Relaxed structures: amorphous Si45Y31Al24 oxynitride with 30% N

A learned potential made each cell by melting and quenching, and DFT then relaxed it at 0 K.

A cell of the glass, with its volume free (Al10N18O42Si18Y12), relaxed in r2SCAN+rVV10:
100
Lattice="10.6996 0 0 0 10.6996 0 0 0 10.6996" pbc="T T T"
N 6.056 7.547 0.227
N 4.232 9.753 0.323
N 8.587 10.232 0.53
O 1.606 1.837 0.639
Al 1.693 3.571 0.652
Al 2.434 9.259 0.732
Y 4.905 3.725 0.767
O 7.079 4.84 0.905
Si 8.438 3.896 1.025
Al 2.822 6.202 1.029
O 10.171 6.469 0.955
Y 0.118 0.283 1.084
N 8.226 2.21 1.079
N 5.071 1.613 1.177
O 2.101 7.716 1.604
N 1.423 4.92 2.035
Si 8.392 9.658 2.147
O 3.124 3.083 2.243
O 9.446 4.337 2.198
N 4.088 5.5 2.232
O 7.892 8.091 2.216
O 1.901 10.185 2.226
Si 10.543 5.591 2.267
Y 5.865 6.959 2.463
Y 3.521 0.959 2.606
O 9.975 9.508 2.679
Si 8.155 1.593 2.768
N 7.458 0.066 3.017
Si 2.89 4.515 2.991
O 7.106 2.816 3.225
O 9.695 1.547 3.333
Y 1.088 8.394 3.43
Al 8.67 7.279 3.581
O 5 8.624 3.552
N 10.33 6.476 3.703
O 7.406 6.085 3.836
O 4.947 1.396 4.181
Si 6.135 2.417 4.457
N 2.978 4.266 4.718
O 2.62 7.751 4.702
Si 4.196 7.923 4.822
O 8.249 8.562 4.755
O 5.68 3.977 4.931
O 4.813 6.349 4.854
O 2.47 0.395 5.022
Y 6.308 10.174 4.993
Y 0.101 0.863 5.185
O 0.687 2.964 5.236
Al 7.167 5.076 5.204
O 8.461 3.936 5.428
Si 4.356 4.917 5.433
O 7.087 1.67 5.503
Y 10.349 4.964 5.689
Si 2.067 3.4 6.017
O 10.463 9.301 5.975
Si 9.078 8.484 6.138
N 4.83 8.783 6.08
Si 3.331 0.754 6.39
O 9.446 6.891 6.52
O 4.983 0.671 6.721
Al 8.095 2.701 6.713
O 9.021 1.114 6.791
O 1.529 4.715 6.868
N 6.803 5.644 6.891
N 2.803 2.248 6.974
O 4.354 4.785 7.081
O 7.796 8.573 7.206
Si 3.974 8.818 7.476
O 2.96 10.191 7.541
Al 7.969 6.765 7.567
O 0.597 0.62 7.652
O 9.523 3.641 7.691
O 2.827 7.684 7.711
N 6.567 2.994 7.795
Si 5.928 4.545 7.819
Si 9.755 0.555 8.136
Al 5.662 1.472 8.177
Y 0.931 8.882 8.272
Y 2.493 5.686 8.573
O 9.485 9.739 8.594
O 5.061 8.707 8.73
O 0.557 6.668 9.037
Y 2.082 1.272 9.171
Si 9.944 3.226 9.187
O 4.285 1.389 9.343
N 8.247 6.731 9.348
O 5.621 5.023 9.377
N 9.402 1.593 9.478
Y 7.559 8.99 9.53
N 6.624 0.554 9.647
O 0.811 3.473 9.591
Al 9.864 6.236 9.986
N 1.337 9.95 10.147
Al 6.805 6.049 10.245
O 9.222 4.29 10.267
O 3.444 7.173 10.287
Si 4.688 8.254 10.298
Si 8.074 1.019 10.54
Si 5.072 0.557 10.618
O 2.929 4.616 10.562

A cell of the glass, with its volume free (Al9N18O42Si18Y13), relaxed in r2SCAN+rVV10:
100
Lattice="10.8064 0 0 0 10.8064 0 0 0 10.8064" pbc="T T T"
O 6.456 4.224 0.147
O 0.269 5.911 0.188
Al 1.168 7.383 0.421
N 10.752 0.621 0.533
O 7.121 8.639 0.474
Si 9.163 1.332 0.781
Al 5.551 2.852 0.754
Si 1.616 0.943 0.931
O 4.401 9.799 0.976
O 8.281 0.081 1.346
O 4.178 3.78 1.255
N 1.846 2.304 1.787
Y 0.295 4.107 1.797
Y 4.002 6.185 1.776
N 9.254 2.601 1.929
Y 10.345 9.521 1.915
O 1.866 10.374 1.92
Y 6.207 0.131 1.955
Y 7.704 4.489 2.019
Si 7.254 8.003 1.967
O 6.502 6.523 2.082
O 0.636 7.631 2.061
Si 3.345 9.727 2.205
Si 3.009 3.33 2.304
O 6.29 2.568 2.366
O 8.787 8.005 2.461
N 2.317 4.807 2.656
O 3.191 8.198 2.672
O 9.479 5.235 3.032
O 6.456 8.909 3.098
N 4.014 10.677 3.438
Si 9.538 2.063 3.536
N 9.82 0.415 3.638
O 3.734 2.569 3.654
Y 10.327 7.118 4.043
Si 3.161 1.116 4.226
O 10.56 3.199 4.184
N 4.151 6.306 4.173
O 0.435 9.186 4.155
O 7.17 4.779 4.33
Al 2.635 5.242 4.393
Al 2.85 7.686 4.362
O 6.427 0.472 4.53
O 8.273 2.575 4.53
Y 6.069 2.753 4.547
O 1.629 0.857 4.627
Al 9.026 4.301 4.556
Y 6.239 6.866 4.573
Si 0.291 10.713 4.617
O 1.522 6.573 4.74
Al 4.98 10.296 5.007
Y 8.152 10.074 5.247
O 8.444 7.9 5.393
O 4.059 0.999 5.645
O 2.428 4.009 5.603
O 2.988 8.932 5.572
O 9.687 5.346 5.775
O 5.684 9.014 6.006
O 10.363 10.756 6.074
O 4.844 4.076 6.763
Y 0.476 4.288 6.944
N 6.131 6.582 6.92
Si 3.185 4.047 7.094
O 8.176 0.457 7.22
Y 8.529 6.565 7.212
Si 2.42 8.805 7.15
Si 9.816 0.682 7.434
Al 3.471 1.06 7.35
Si 5.393 8.078 7.409
N 0.889 8.185 7.462
O 2.762 2.575 7.629
N 10.19 2.315 7.669
O 2.651 10.372 7.672
Si 5.71 5.129 7.766
N 2.349 5.228 7.911
N 3.768 8.042 8.027
O 4.984 0.797 8.177
N 7.069 4.172 8.283
O 10.067 5.494 8.439
O 9.041 8.267 8.644
Si 10.653 8.765 8.618
O 6.215 8.865 8.63
N 10.501 10.522 8.626
Y 6.878 1.735 8.672
Al 3.253 6.404 8.956
O 4.812 5.535 9.056
Si 10.022 2.477 9.319
O 7.358 6.501 9.494
Al 7.511 8.215 9.635
Y 4.14 10.123 9.594
Si 7.371 4.915 9.783
Si 10.308 5.001 9.944
N 8.655 1.836 10.035
Si 0.676 10.531 9.993
N 0.197 3.496 10.144
N 2.227 0.404 10.24
N 0.464 8.814 10.279
O 8.782 4.854 10.669
O 2.836 6.896 10.698
O 5.726 1.329 10.762

A cell of the glass, with its volume free (Al10N18O42Si18Y12), relaxed in r2SCAN+rVV10:
100
Lattice="10.8398 0 0 0 10.8398 0 0 0 10.8398" pbc="T T T"
O 5.552 2.895 0.027
O 3.424 4.331 0.246
Si 1.889 5.02 0.187
O 1.554 9.382 0.155
Al 1.037 0.212 0.503
N 2.486 6.673 0.465
O 7.646 7.279 0.537
Y 6.532 9.077 0.512
Si 7.085 2.725 0.62
O 4.172 8.705 0.815
Al 4.199 5.902 0.893
Y 3.469 2.175 1.106
N 7.644 4.315 1.116
O 10.199 7.974 1.362
Si 9.53 9.468 1.459
N 1.209 4.584 1.62
O 1.564 1.414 1.652
O 6.977 1.694 1.926
O 10.686 10.549 1.852
N 4.086 0.312 2.41
Y 0.993 6.844 2.374
O 10.198 2.465 2.476
O 4.932 6.094 2.471
O 8.319 9.713 2.534
Si 8.265 4.871 2.62
Al 4.051 9.199 2.649
Si 0.209 3.85 2.733
O 9.918 5.199 2.797
Al 5.605 1.2 2.942
O 2.528 8.255 2.894
N 5.946 8.57 2.876
O 7.573 6.293 3.001
Al 0.382 1.003 3.079
O 4.827 2.831 3.087
Si 6.099 6.906 3.242
Si 7.153 9.556 3.64
Y 8.394 1.783 3.74
O 8.198 3.915 3.915
Si 3.321 0.401 4.016
N 6.568 0.201 4.191
O 1.769 0.805 4.216
O 9.995 0.524 4.349
N 0.784 3.633 4.321
O 1.528 6.177 4.472
N 3.862 9.736 4.561
Si 4.614 3.053 4.731
O 7.846 8.742 4.904
O 6.038 6.812 4.954
N 3.504 4.281 5.144
Si 1.865 4.692 5.134
N 4.18 1.421 5.188
Y 2.627 8.027 5.16
Y 9.901 4.964 5.416
Al 5.188 10.603 5.495
N 5.914 3.737 5.563
Al 4.919 5.361 5.9
Si 6.773 8.048 5.928
O 8.176 2.01 5.956
O 10.081 7.011 6.013
O 3.954 6.826 6.3
Y 9.434 0.132 6.436
Y 2.044 1.995 6.412
Si 7.254 3.26 6.484
N 5.839 9.271 6.637
N 1.196 4.511 6.747
O 1.239 8.695 6.681
N 8.259 4.58 6.826
O 7.55 7.261 7.104
O 0.437 0.792 7.152
Si 0.015 7.745 7.181
O 3.093 0.129 7.59
O 5.816 5.502 7.648
Si 7.486 5.733 7.705
O 6.614 2.816 8.001
O 10.035 8.824 8.126
O 3.524 2.511 8.228
Si 1.561 5.301 8.201
Al 6.461 9.956 8.235
N 8.005 0.206 8.275
O 0.593 6.689 8.334
Y 4.595 7.399 8.307
O 3.159 5.554 8.498
Y 1.341 10.095 8.531
Si 3.838 0.975 8.777
N 5.487 0.569 8.943
Si 6.972 1.467 8.899
Y 4.747 4.049 9.087
O 3.012 8.489 9.221
O 7.981 5.847 9.258
O 6.231 8.591 9.299
O 1.112 4.613 9.657
Al 9.072 0.416 9.881
O 0.006 0.501 9.948
Y 9.341 7.698 10.016
O 2.938 0.83 10.168
N 7.927 1.866 10.266
O 5.402 5.923 10.437
Al 7.127 5.729 10.837
Si 2.788 8.332 10.825
N 8.751 9.712 10.82

A cell of the glass, with its volume free (Al9N18O42Si18Y13), relaxed in r2SCAN+rVV10:
100
Lattice="10.708 0 0 0 10.708 0 0 0 10.708" pbc="T T T"
Y 2.019 2.203 0
O 6.899 4.883 0.125
O 1.04 0.151 0.211
O 3.73 0.638 0.154
O 9.681 5.589 0.23
O 9.554 8.206 0.24
N 4.69 6.448 0.448
N 4.585 3.378 0.482
O 6.892 8.176 0.706
Si 5.365 4.889 0.811
O 7.32 2.275 0.944
Y 2.76 9.454 0.866
Al 8.076 3.93 1.019
O 1.055 7.217 1.039
Si 10.173 6.96 1.062
Y 9.967 10.081 1.453
O 2.657 5.252 1.927
O 1.577 2.714 2.258
Si 6.604 8.513 2.323
N 4.914 8.974 2.33
Y 5.528 2.157 2.408
O 5.473 4.748 2.458
O 9.616 6.989 2.575
O 1.441 9.667 2.635
O 8.28 4.306 2.677
O 7.897 9.471 2.66
Si 1.838 4.224 2.846
Y 4.242 6.79 2.851
O 10.104 0.847 3.047
O 3.878 0.891 3.189
O 6.535 7.123 3.228
O 0.373 4.741 3.359
Y 9.633 2.874 3.645
O 7.487 1.501 3.801
Al 4.49 10.042 3.779
Al 10.511 6.339 3.943
Y 1.689 1.089 4.051
O 1.234 7.327 4.055
Si 1.453 8.908 4.112
O 2.801 4.021 4.163
Y 6.902 5.093 4.185
O 5.493 2.938 4.466
Y 8.815 10.285 4.489
N 3.078 9.179 4.665
O 0.345 9.799 4.912
O 5.851 10.158 4.871
N 3.887 6.481 5.086
O 0.36 2.377 5.226
Si 7.302 2.036 5.343
O 8.124 3.471 5.387
Si 3.174 4.992 5.409
N 9.598 6.298 5.535
Si 4.66 2.474 5.817
Si 3.529 7.993 5.796
O 7.792 8.572 5.82
O 3.289 1.536 5.993
O 8.477 1.041 6.076
Si 8.245 7.063 6.199
O 1.762 5.272 6.268
O 6.974 6.036 6.284
Al 6.262 9.374 6.327
N 4.165 4.007 6.381
N 6.067 1.834 6.571
O 4.792 8.492 6.837
Y 9.983 2.421 7.097
N 2.369 7.935 7.091
Al 10.123 5.93 7.335
Si 2.144 6.244 7.535
Al 2.635 1.352 7.704
O 8.76 7.088 7.803
O 6.921 10.208 7.78
Si 6.76 1.138 7.962
Si 3.998 4.182 8.033
N 9.594 4.45 8.299
O 3.631 10.617 8.275
N 0.913 1.414 8.356
N 0.726 6.56 8.433
Al 3.691 8.739 8.375
O 10.636 9.279 8.445
O 8.014 2.049 8.516
Y 7.299 5.288 8.458
N 3.394 5.657 8.456
Si 1.147 8.221 8.494
O 5.55 3.941 8.704
N 3.443 2.695 8.761
O 6.577 7.186 9.154
Y 8.312 8.818 9.315
Al 0.103 0.125 9.363
N 5.777 1.237 9.393
N 2.342 8.41 9.642
Si 4.628 0.004 9.653
Si 4.915 2.704 9.692
N 4.903 9.071 9.825
Si 10.221 4.407 9.879
N 9.119 0.119 10.182
O 1.085 4.172 10.203
Al 8.296 1.701 10.277
Si 5.671 7.666 10.429
Y 2.388 6.042 10.53
O 9.379 3.176 10.669

A cell of the glass, with its volume free (Al10N18O42Si18Y12), relaxed in r2SCAN+rVV10:
100
Lattice="10.7826 0 0 0 10.7826 0 0 0 10.7826" pbc="T T T"
N 6.537 0.236 0.104
Al 0.699 6.775 0.099
O 1.487 8.407 0.121
N 7.36 8.451 0.087
O 3.442 0.203 0.337
O 1.897 2.231 0.641
N 1.998 5.607 0.597
N 5.67 2.541 0.704
Si 6.525 7.018 0.763
O 9.97 7.011 0.941
Al 4.979 0.834 1.037
Si 5.103 4.108 0.958
Y 3.508 8.897 1.209
O 6.411 5.051 1.32
Y 8.462 3.8 1.38
O 5.041 7.35 1.482
O 9.125 0.064 1.551
O 10.286 2.541 1.817
Si 1.092 2.383 2.025
Y 7.35 9.644 2.009
Si 2.423 5.243 2.174
N 7.528 7.107 2.238
Si 9.177 6.747 2.346
N 5.144 10.277 2.321
N 4.088 4.508 2.356
O 4.135 1.846 2.839
N 1.758 3.734 2.783
O 9.521 5.228 2.853
O 2.227 9.241 3.128
O 7.813 2.674 3.233
N 1.35 1.232 3.339
Si 3.373 3.241 3.315
Y 9.558 1.132 3.411
N 2.011 6.3 3.377
Y 5.722 6.158 3.463
O 9.904 7.681 3.497
Si 4.818 0.493 3.587
O 8.372 9.944 3.969
Si 1.757 10.501 4.123
Al 2.525 7.79 4.209
O 6.139 1.041 4.408
Si 9.595 8.984 4.366
O 0.05 10.055 4.369
Y 0.415 5.051 4.493
O 3.656 10.681 4.535
Si 6.883 2.56 4.555
O 4.281 7.599 4.63
N 5.7 3.725 4.938
Si 1.448 2.056 5.001
N 2.962 3.056 4.98
N 10.74 2.793 5.202
O 6.967 6.599 5.185
O 1.621 8.293 5.615
N 1.705 0.525 5.809
O 7.931 2.274 5.804
Si 4.43 3.021 5.908
O 9.347 8.53 5.915
Al 4.966 8.327 6.117
O 6.53 9.146 6.136
Al 7.724 7.834 6.21
Al 3.461 0.135 6.326
N 4.63 1.479 6.638
O 0.847 5.637 6.563
Al 9.635 2.434 6.658
Y 6.356 5.24 6.926
O 3.844 9.36 6.921
Y 0.162 9.931 6.861
Y 6.945 0.467 6.962
O 9.443 0.728 7.198
O 4.453 3.91 7.321
O 4.901 6.983 7.333
Y 2.301 7.152 7.37
O 7.825 6.894 7.646
N 9.957 3.595 8.071
Al 0.458 4.898 8.147
Al 4.445 2.358 8.283
O 7.314 4.019 8.261
O 1.512 8.936 8.288
O 7.517 10.059 8.674
O 6 1.761 8.807
O 2.109 4.647 8.757
O 3.044 1.8 9.089
Si 8.634 3.749 9.134
Al 5.009 7.327 9.083
O 0.211 6.4 9.196
O 10.037 9.063 9.448
O 3.387 6.78 9.458
Y 8.774 7.119 9.526
O 5.068 9.004 9.608
Si 0.854 9.347 9.713
Si 6.565 9.613 9.916
N 0.899 0.217 9.964
Si 2.914 5.282 9.988
O 6.219 6.434 9.989
Y 9.35 0.336 10.208
N 8.287 2.397 10.195
Si 2.283 1.097 10.309
Si 6.69 1.844 10.283
O 8.847 4.944 10.264
O 4.253 4.446 10.383

A cell of the glass, with its volume free (Al10N18O42Si18Y12), relaxed in r2SCAN+rVV10:
100
Lattice="10.8715 0 0 0 10.8715 0 0 0 10.8715" pbc="T T T"
N 8.556 5.393 0.025
Si 8.051 3.737 0.147
N 6.381 3.526 0.284
N 2.219 1.448 0.361
O 1.146 6.586 0.383
Al 4.819 7.245 0.529
N 10.678 0.097 0.718
Y 8.53 0.906 0.673
O 8.055 9.554 0.662
Y 10.798 4.895 1.338
O 6.163 6.54 1.295
O 4.047 10.557 1.445
O 3.403 7.574 1.46
N 4.021 2.418 1.602
Al 7.809 6.255 1.606
O 6.403 0.944 1.679
O 8.591 3.064 1.652
Si 2.992 1.028 1.799
Al 5.82 2.668 1.796
Si 1.94 7.011 1.773
Si 7.902 9.001 2.187
Si 5.479 10.684 2.406
N 1.771 5.537 2.611
N 8.63 7.565 2.564
O 1.138 8.113 2.722
Y 0.294 10.08 2.677
N 6.34 9.321 2.809
O 8.397 5.096 3.039
O 8.895 10.233 3.118
N 2.132 0.687 3.172
O 0.359 3.461 3.167
Si 7.962 3.509 3.173
N 6.358 3.235 3.419
Y 2.615 3.641 3.366
N 4.858 0.234 3.955
O 8.939 2.595 4.127
Si 3.289 0.654 4.424
Si 10.436 3.073 4.53
Y 1.076 6.397 4.621
Al 6.053 9.682 4.663
Si 8.502 10.215 4.748
Y 8.289 6.733 4.772
O 7.277 0.337 5.09
O 3.428 2.138 5.103
O 2.854 4.879 5.134
O 7.679 8.843 5.106
Y 5.841 2.16 5.349
O 0.399 1.996 5.356
O 10.192 4.47 5.419
O 9.964 10.273 5.471
O 10.166 7.282 5.607
O 2.384 7.894 5.574
O 4.916 8.834 5.689
O 2.805 10.578 5.685
Si 3.389 9.096 6.121
O 7.477 3.607 6.337
O 6.658 6.273 6.343
O 5.031 4.144 6.481
Si 3.443 4.582 6.622
Si 6.519 4.776 6.948
N 0.976 5.708 6.998
Y 1.588 1.709 7.052
Si 10.487 4.74 7.078
Si 10.131 10.128 7.115
Al 2.207 7.098 7.212
O 5.973 1.572 7.504
O 2.646 3.498 7.506
O 3.594 6.005 7.508
Al 10.439 7.181 7.465
O 0.857 10.219 7.509
O 10.578 3.23 7.727
O 9.545 8.741 7.722
O 9.228 0.368 7.81
N 3.27 8.829 7.777
Y 8.049 2.198 8.048
N 9.364 5.7 7.994
Y 5.375 7.657 8.2
O 6.178 9.668 8.224
N 1.048 7.675 8.541
Si 1.774 9.18 8.577
N 6.711 4.815 8.668
Al 5.826 0.431 8.778
O 0.704 1.4 9.2
Si 8.105 5.816 9.178
O 7.459 7.326 9.205
Y 8.068 9.42 9.294
Al 10.695 2.906 9.491
Y 2.139 5.511 9.556
O 7.312 0.639 9.696
O 4.441 0.821 9.918
O 3.856 3.544 9.891
N 8.995 2.735 10.041
Al 5.389 4.533 9.997
N 2.063 10.002 10.006
O 4.426 6.065 10.081
O 0.763 4.053 10.392
O 4.901 8.693 10.357
Si 1.048 0.429 10.514
Al 3.806 10.014 10.57
Si 3.689 2.184 10.714
